Relaxed point defects in InSiTe3 (P-31m)

Each is one defect in a periodic cell, named by the atoms that it adds and removes. Nearby atoms may have rearranged, and its site needn't be the most stable one. Unless it was free, the lattice is the bulk crystal's, which may come from another functional.

Na in place of one In atom (In9NaSi10Te30, charge -2), relaxed in r2SCAN+rVV10:
50
Lattice="-3.5382 -6.1283 7.2124 -10.6146 6.1283 0 -10.6146 -6.1283 -7.2124" pbc="T T T"
Si -10.625 -6.124 -6.065
Te -11.82 -4.108 -5.257
Te -15.323 -2.055 -5.315
Te -18.836 -0.001 -5.327
Te -12.961 -10.245 -2.005
Te -16.572 -8.19 -2.004
Te -20.121 -6.067 -1.861
Te -12.992 -6.094 -1.933
Te -16.518 -4.061 -1.902
Te -9.398 -4.056 -1.906
Te -20.046 -2.057 -1.918
Te -12.988 -2.098 -1.912
Te -5.844 -2.056 -1.886
Te -16.547 -0.008 -1.896
Te -9.473 -0.008 -1.906
Te -12.987 2.101 -1.887
Si -17.706 -6.15 -1.159
Si -10.638 -6.116 -1.157
Si -14.145 -0.002 -1.165
Si -7.075 0.015 -1.154
In -17.544 -10.128 -0.013
Na -14.162 -8.175 0.013
In -21.203 -8.146 -0.009
In -14.146 -4.233 0.015
In -7.052 -4.075 -0.018
In -21.364 -4.005 -0.019
In -17.703 -2.081 0.004
In -10.633 -2.08 -0.035
In -3.518 -2.009 0.036
In -10.607 2.029 0.002
Si -14.154 -0.007 1.144
Si -10.587 -6.156 1.158
Si -17.669 -6.094 1.157
Si -7.062 0 1.155
Te -8.162 -6.1 1.857
Te -18.954 -4.052 1.867
Te -11.772 -4.068 1.908
Te -4.718 -4.053 1.914
Te -15.306 -2.103 1.882
Te -8.27 -2.073 1.877
Te -11.739 -0.046 1.859
Te -4.664 0.044 1.89
Te -8.256 2.077 1.903
Te -11.77 4.02 1.903
Te -11.726 -8.191 1.988
Te -15.332 -6.063 1.993
Te -5.92 -6.138 5.315
Te -9.394 -4.054 5.32
Te -12.959 -2.128 5.331
Si -14.125 -0.007 6.044

Na in place of one In atom (In9NaSi10Te30), relaxed in r2SCAN+rVV10:
50
Lattice="-3.5382 -6.1283 7.2124 -10.6146 6.1283 0 -10.6146 -6.1283 -7.2124" pbc="T T T"
In -17.606 -2.104 -7.191
Si -10.531 -6.508 -5.997
Te -11.393 -4.079 -5.884
Te -15.197 -2.138 -5.31
Te -18.781 -0.191 -5.211
Te -12.869 -5.807 -2.287
Te -16.596 -8.12 -2.013
Te -9.329 -4.054 -1.964
Te -16.556 -4.043 -1.91
Te -20.14 -2.159 -1.874
Te -5.865 -2.089 -1.915
Te -12.96 -2.036 -1.932
Te -16.538 -0.001 -1.887
Te -9.487 -0.027 -1.922
Te -12.983 2.119 -1.825
Te -20.209 -6.041 -1.746
Si -10.614 -6.098 -1.269
Si -7.081 -0.016 -1.198
Te -13.385 -10.213 -1.137
Si -17.748 -6.103 -1.109
Si -14.146 0.017 -1.126
Na -14.142 -7.447 -0.162
In -14.156 -4.063 -0.055
In -10.595 -2.093 -0.068
In -7.065 -4.086 -0.021
In -17.725 -2.058 -0.007
In -10.611 1.941 0.029
In -3.598 -2.104 0.086
In -21.209 -4.025 0.278
Si -10.616 -6.136 1.056
Si -7.043 -0.002 1.111
Si -17.647 -6.099 1.21
Si -14.156 0.006 1.182
Te -8.215 -6.112 1.826
Te -11.779 -4.05 1.829
Te -4.617 0.073 1.822
Te -15.328 -2.083 1.881
Te -8.252 -2.062 1.871
Te -11.75 -0.06 1.92
Te -8.245 2.05 1.889
Te -11.808 -8.113 1.959
Te -15.316 -5.938 2.045
Te -4.76 -4.077 1.991
Te -18.869 -4.043 2.001
Te -11.868 3.868 2.081
Te -9.451 -4.07 5.212
Te -12.9 -2.205 5.222
Te -5.984 -6.274 5.315
Si -14.25 -0.367 6.128
In -7.07 -4.026 7.008

Na in place of one In atom (In9NaSi10Te30, charge -1, atomic moments summing to 0.6 μB), relaxed in r2SCAN+rVV10:
50
Lattice="-3.5382 -6.1283 7.2124 -10.6146 6.1283 0 -10.6146 -6.1283 -7.2124" pbc="T T T"
Si -10.609 -6.148 -6.068
Te -15.308 -2.051 -5.331
Te -18.822 0.002 -5.329
Te -11.824 -4.135 -5.235
Te -12.946 -10.262 -2.013
Te -16.542 -8.159 -2.022
Te -12.986 -6.042 -1.995
Te -20.114 -6.063 -1.877
Te -9.398 -4.051 -1.92
Te -16.501 -4.045 -1.911
Te -20.044 -2.065 -1.933
Te -12.968 -2.081 -1.922
Te -5.838 -2.052 -1.9
Te -16.547 0.005 -1.908
Te -9.46 0.004 -1.917
Te -12.978 2.104 -1.891
Si -17.698 -6.126 -1.164
Si -10.624 -6.119 -1.177
Si -14.145 0.005 -1.167
Si -7.059 0.02 -1.162
In -17.545 -10.129 -0.029
Na -14.14 -8.172 -0.015
In -21.204 -8.146 -0.025
In -14.148 -4.207 0.018
In -7.042 -4.066 -0.017
In -21.343 -4.002 -0.013
In -17.698 -2.059 -0.009
In -10.62 -2.069 -0.043
In -3.518 -2.018 0.03
In -10.598 2.022 0
Si -10.593 -6.148 1.14
Si -14.139 -0.011 1.142
Si -7.058 0.014 1.148
Si -17.653 -6.086 1.153
Te -8.17 -6.098 1.853
Te -11.771 -4.061 1.896
Te -4.713 -4.062 1.918
Te -18.934 -4.04 1.863
Te -15.312 -2.099 1.883
Te -8.254 -2.064 1.882
Te -11.724 -0.045 1.865
Te -4.657 0.034 1.887
Te -8.244 2.092 1.901
Te -11.779 4.012 1.905
Te -11.738 -8.181 1.976
Te -15.306 -6.085 1.98
Te -5.922 -6.128 5.31
Te -9.377 -4.043 5.31
Te -12.96 -2.131 5.32
Si -14.127 -0.018 6.042
